Relaxed surfaces of K4AuO (Cmcm)

Miller indices refer to the conventional cell with roughly a = 5.2 Å, b = 20.4 Å, c = 7.4 Å. A slab's termination, or an adsorbate's site, needn't be the most stable one. Unless it was free, the lattice is the bulk crystal's, which may come from another functional.

A (010) slab (2 Au, 8 K and 2 O atoms), relaxed in r2SCAN+rVV10:
12
Lattice="5.1122 0 0 0 7.3243 0 0 0 22.813" pbc="T T F"
K 0 3.687 7.796
K 0 7.299 7.796
O 0 1.831 9.422
Au 2.556 5.493 9.588
K 2.556 1.831 9.784
K 0 0 11.406
K 0 3.662 11.406
K 2.556 5.493 13.029
Au 2.556 1.831 13.225
O 0 5.493 13.391
K 0 0.025 15.017
K 0 3.637 15.017

A (061) slab (8 Au, 32 K and 8 O atoms), relaxed in r2SCAN+rVV10 with the first 27 atoms held:
48
Lattice="5.1122 0 0 -2.5561 24.6825 0 0 0 32.0358" pbc="T T F"
K 2.556 19.761 12.569
K 0 3.26 12.681
K 0 11.442 12.794
Au 2.556 0.805 13.46
O 0 9.036 13.452
K 2.556 8.908 13.703
K 2.556 23.04 14.247
K 0 6.52 14.35
K 0 14.683 14.453
K 2.556 4.132 14.996
O 0 4.004 15.247
Au 2.556 12.236 15.239
K 0 1.599 15.905
K 0 9.78 16.018
K 0 17.962 16.131
Au 2.556 7.325 16.796
O 0 15.557 16.788
K 2.556 15.428 17.039
K 0 4.878 17.583
K 0 13.041 17.686
K 0 21.203 17.789
K 2.556 10.653 18.333
O 0 10.524 18.584
Au 2.556 18.756 18.576
K 0 8.119 19.241
K 0 16.301 19.354
K 0 24.483 19.467
K 0 1.382 7.85
Au 0 24.253 8.697
K 0 4.923 9.463
O 0 2.546 10.057
K 2.556 2.388 10.455
K 2.556 24.548 10.968
K 0 8.134 11.135
K 0 22.183 11.284
Au 2.556 5.726 11.895
O 2.556 22.133 11.998
Au 2.556 13.851 20.162
K 2.556 21.771 20.164
O 0 22.102 20.243
K 0 11.457 20.892
K 0 19.448 20.896
K 2.556 17.106 21.641
O 0 17.05 22.007
K 0 14.669 22.662
K 0 22.458 22.742
Au 2.556 20.25 23.194
K 0 18.186 24.219
